Relaxed structures: CuAu(101) on HfO2(101) (tetragonal zirconia structure)

The metal film is strained to fit the substrate, and the learned potential PET-MAD placed it. DFT then relaxed the substrate's upper half and the film's two nearest planes, with the rest of the film rigid.

The strained film alone (28 Au and 28 Cu atoms), relaxed in r2SCAN+rVV10:
56
Lattice="-6.2853 7.1372 0 -6.2853 -7.1372 0 0 0 27.5581" pbc="T T F"
Cu -7.099 -5.579 15.324
Au -4.859 -4.055 15.323
Au -7.549 -3.031 15.297
Cu -2.613 -2.523 15.299
Au -10.253 -2.012 15.319
Cu -5.326 -1.503 15.308
Cu -8.004 -0.482 15.317
Au -3.069 0.023 15.325
Cu -10.704 0.539 15.322
Au -5.765 1.052 15.308
Au -8.447 2.066 15.3
Cu -3.517 2.574 15.299
Cu -6.21 3.599 15.311
Au -6.655 6.148 15.302
Au -5.748 -6.054 17.543
Cu -6.198 -3.494 17.532
Cu -8.871 -2.476 17.527
Au -3.959 -1.982 17.52
Au -6.646 -0.954 17.532
Cu -1.693 -0.434 17.531
Au -9.337 0.057 17.529
Cu -4.392 0.585 17.527
Cu -7.084 1.611 17.53
Au -2.165 2.098 17.53
Cu -9.769 2.621 17.53
Au -4.85 3.123 17.526
Au -7.547 4.144 17.531
Cu -5.29 5.687 17.531
Cu -7.205 -5.839 19.733
Au -4.96 -4.31 19.733
Au -7.654 -3.29 19.733
Cu -2.715 -2.78 19.733
Au -10.348 -2.27 19.733
Cu -5.409 -1.761 19.733
Cu -8.103 -0.741 19.733
Au -3.164 -0.231 19.733
Cu -10.797 0.279 19.733
Au -5.858 0.788 19.733
Au -8.552 1.808 19.733
Cu -3.613 2.318 19.733
Cu -6.307 3.337 19.733
Au -6.756 5.886 19.733
Au -6.05 -6.783 21.949
Cu -6.498 -4.234 21.949
Cu -9.192 -3.215 21.949
Au -4.254 -2.705 21.949
Au -6.947 -1.685 21.949
Cu -2.009 -1.176 21.949
Au -9.641 -0.666 21.949
Cu -4.703 -0.156 21.949
Cu -7.396 0.863 21.949
Au -2.458 1.373 21.949
Cu -10.09 1.883 21.949
Au -5.152 2.393 21.949
Au -7.845 3.413 21.949
Cu -5.6 4.942 21.949

The substrate's slab alone (24 Hf and 48 O atoms), relaxed in r2SCAN+rVV10:
72
Lattice="-6.2853 7.1372 0 -6.2853 -7.1372 0 0 0 27.5581" pbc="T T F"
O -7.322 -5.54 5.5
O -7.322 -1.971 5.5
O -7.322 1.598 5.5
O -7.322 5.166 5.5
O -4.501 -3.613 5.749
O -10.786 -0.045 5.749
O -4.501 -0.045 5.749
O -4.501 3.524 5.749
Hf -5.469 -5.418 6.359
Hf -8.534 -3.506 6.448
Hf -5.469 -1.849 6.359
Hf -8.534 0.063 6.448
Hf -2.248 0.063 6.448
Hf -5.469 1.719 6.359
Hf -8.534 3.631 6.448
Hf -5.469 5.288 6.359
O -9.366 -1.778 7.045
O -3.081 -1.778 7.045
O -9.366 1.79 7.045
O -3.081 1.79 7.045
O -6.664 -3.693 7.266
O -6.664 -0.125 7.266
O -0.379 -0.125 7.266
O -6.664 3.444 7.266
O -5.237 -5.47 8.417
O -5.237 -1.901 8.417
O -5.237 1.667 8.417
O -5.237 5.236 8.417
O -8.788 -3.569 8.719
O -8.788 0 8.719
O -2.503 0 8.719
O -8.788 3.569 8.719
Hf -6.492 -3.569 9.303
Hf -9.635 -1.784 9.303
Hf -3.349 -1.784 9.303
Hf -6.492 0 9.303
Hf -0.207 0 9.303
Hf -9.635 1.784 9.303
Hf -3.349 1.784 9.303
Hf -6.492 3.569 9.303
O -7.376 -5.357 9.901
O -7.376 -1.789 9.901
O -7.376 1.78 9.901
O -7.376 5.349 9.901
O -4.611 -3.685 10.186
O -10.897 -0.117 10.186
O -4.611 -0.117 10.186
O -4.611 3.452 10.186
O -9.482 -1.906 11.343
O -3.196 -1.906 11.343
O -9.482 1.662 11.343
O -3.196 1.662 11.343
O -6.76 -3.57 11.559
O -6.76 -0.001 11.559
O -0.474 -0.001 11.559
O -6.76 3.568 11.559
Hf -7.607 -5.303 12.152
Hf -4.387 -3.631 12.246
Hf -7.607 -1.734 12.152
Hf -10.673 -0.062 12.246
Hf -4.387 -0.062 12.246
Hf -7.607 1.835 12.152
Hf -4.387 3.506 12.246
Hf -7.607 5.403 12.152
O -5.352 -5.398 12.861
O -5.352 -1.83 12.861
O -5.352 1.739 12.861
O -5.352 5.308 12.861
O -8.81 -3.742 13.096
O -8.81 -0.173 13.096
O -2.524 -0.173 13.096
O -8.81 3.396 13.096

The strained film alone (28 Au and 28 Cu atoms), relaxed in r2SCAN+rVV10:
56
Lattice="-6.2853 7.1372 0 -6.2853 -7.1372 0 0 0 27.5581" pbc="T T F"
Au -4.537 -4.16 15.312
Au -7.231 -3.14 15.312
Au -9.925 -2.12 15.312
Au -2.741 -0.081 15.312
Au -5.435 0.938 15.312
Au -8.129 1.958 15.312
Au -6.333 6.036 15.312
Cu -6.763 -5.672 15.365
Cu -4.967 -1.594 15.365
Cu -7.661 -0.574 15.365
Cu -10.354 0.445 15.365
Cu -3.171 2.484 15.365
Cu -5.865 3.504 15.365
Cu -8.558 4.524 15.365
Cu -5.983 -3.913 17.533
Cu -8.676 -2.894 17.533
Cu -1.493 -0.855 17.533
Cu -4.187 0.165 17.533
Cu -6.881 1.185 17.533
Cu -9.574 2.204 17.533
Cu -5.085 5.263 17.533
Au -3.733 -2.381 17.579
Au -6.426 -1.361 17.579
Au -9.12 -0.342 17.579
Au -11.814 0.678 17.579
Au -1.937 1.697 17.579
Au -4.631 2.717 17.579
Au -7.324 3.737 17.579
Cu -6.933 -6.092 19.767
Au -4.689 -4.563 19.767
Au -7.382 -3.543 19.767
Au -10.076 -2.524 19.767
Cu -5.137 -2.014 19.767
Cu -7.831 -0.994 19.767
Au -2.893 -0.485 19.767
Cu -10.525 0.025 19.767
Au -5.586 0.535 19.767
Au -8.28 1.555 19.767
Cu -3.342 2.064 19.767
Cu -6.035 3.084 19.767
Cu -8.729 4.104 19.767
Au -6.484 5.633 19.767
Cu -6.227 -4.488 21.983
Cu -8.92 -3.468 21.983
Au -3.982 -2.958 21.983
Au -6.676 -1.939 21.983
Cu -1.737 -1.429 21.983
Au -9.369 -0.919 21.983
Cu -4.431 -0.409 21.983
Au -12.063 0.1 21.983
Cu -7.125 0.61 21.983
Au -2.186 1.12 21.983
Cu -9.818 1.63 21.983
Au -4.88 2.14 21.983
Au -7.574 3.159 21.983
Cu -5.329 4.689 21.983
